Relaxed crystal structures

Ba2CaLaSi2 (P-4m2), relaxed in PBE:
{"group": "P-4m2", "cell": {"a": 5.134, "c": 7.881}, "sites": [["Ca", "1a", 0, 0, 0], ["La", "1b", 0.5, 0.5, 0], ["Ba", "2g", 0, 0.5, 0.3699], ["Si", "2g", 0, 0.5, 0.7876]]}

BaCa2LaSi2 (P4/nmm), relaxed in PBE:
{"group": "P4/nmm", "origin": 2, "cell": {"a": 4.791, "c": 16.147}, "sites": [["Ca", "4f", 0.75, 0.25, 0.2446], ["La", "2c", 0.25, 0.25, 0.0654], ["Ba", "2c", 0.25, 0.25, 0.5673], ["Si", "2c", 0.25, 0.25, 0.8775], ["Si", "2c", 0.25, 0.25, 0.3588]]}

Ba2CaScSi2 (P-4m2), relaxed in PBE:
{"group": "P-4m2", "cell": {"a": 4.936, "c": 7.721}, "sites": [["Ca", "1a", 0, 0, 0], ["Sc", "1b", 0.5, 0.5, 0], ["Ba", "2g", 0, 0.5, 0.3614], ["Si", "2g", 0, 0.5, 0.8015]]}

BaLaSi (P4/nmm), relaxed in PBE:
{"group": "P4/nmm", "origin": 2, "cell": {"a": 4.959, "c": 8.375}, "sites": [["Ba", "2c", 0.25, 0.25, 0.3699], ["La", "2a", 0.75, 0.25, 0], ["Si", "2c", 0.25, 0.25, 0.7696]]}

Ba3Ca2LaSi3 (P4/nmm), relaxed in PBE:
{"group": "P4/nmm", "origin": 2, "cell": {"a": 5.014, "c": 24.378}, "sites": [["La", "2a", 0.75, 0.25, 0], ["Ca", "4f", 0.75, 0.25, 0.3365], ["Ba", "2c", 0.25, 0.25, 0.1281], ["Ba", "2c", 0.25, 0.25, 0.4557], ["Ba", "2c", 0.25, 0.25, 0.7825], ["Si", "2c", 0.25, 0.25, 0.2639], ["Si", "2c", 0.25, 0.25, 0.5917], ["Si", "2c", 0.25, 0.25, 0.9212]]}

Ba3Ca2LaSi3 (Pmmn), relaxed in PBE:
{"group": "Pmmn", "origin": 2, "cell": {"a": 15.281, "b": 5.094, "c": 7.929}, "sites": [["La", "2a", 0.25, 0.25, 0.004], ["Ca", "4f", 0.5799, 0.25, -0.0009], ["Ba", "4f", 0.0834, 0.25, 0.3722], ["Ba", "2b", 0.25, 0.75, 0.6353], ["Si", "4f", 0.0852, 0.25, 0.786], ["Si", "2b", 0.25, 0.75, 0.2178]]}

Ba3Ca2ThSi3 (P4/nmm), relaxed in PBE:
{"group": "P4/nmm", "origin": 2, "cell": {"a": 4.9, "c": 24.92}, "sites": [["Th", "2a", 0.75, 0.25, 0], ["Ca", "4f", 0.75, 0.25, 0.3371], ["Ba", "2c", 0.25, 0.25, 0.1269], ["Ba", "2c", 0.25, 0.25, 0.4559], ["Ba", "2c", 0.25, 0.25, 0.7811], ["Si", "2c", 0.25, 0.25, 0.2633], ["Si", "2c", 0.25, 0.25, 0.5902], ["Si", "2c", 0.25, 0.25, 0.9204]]}
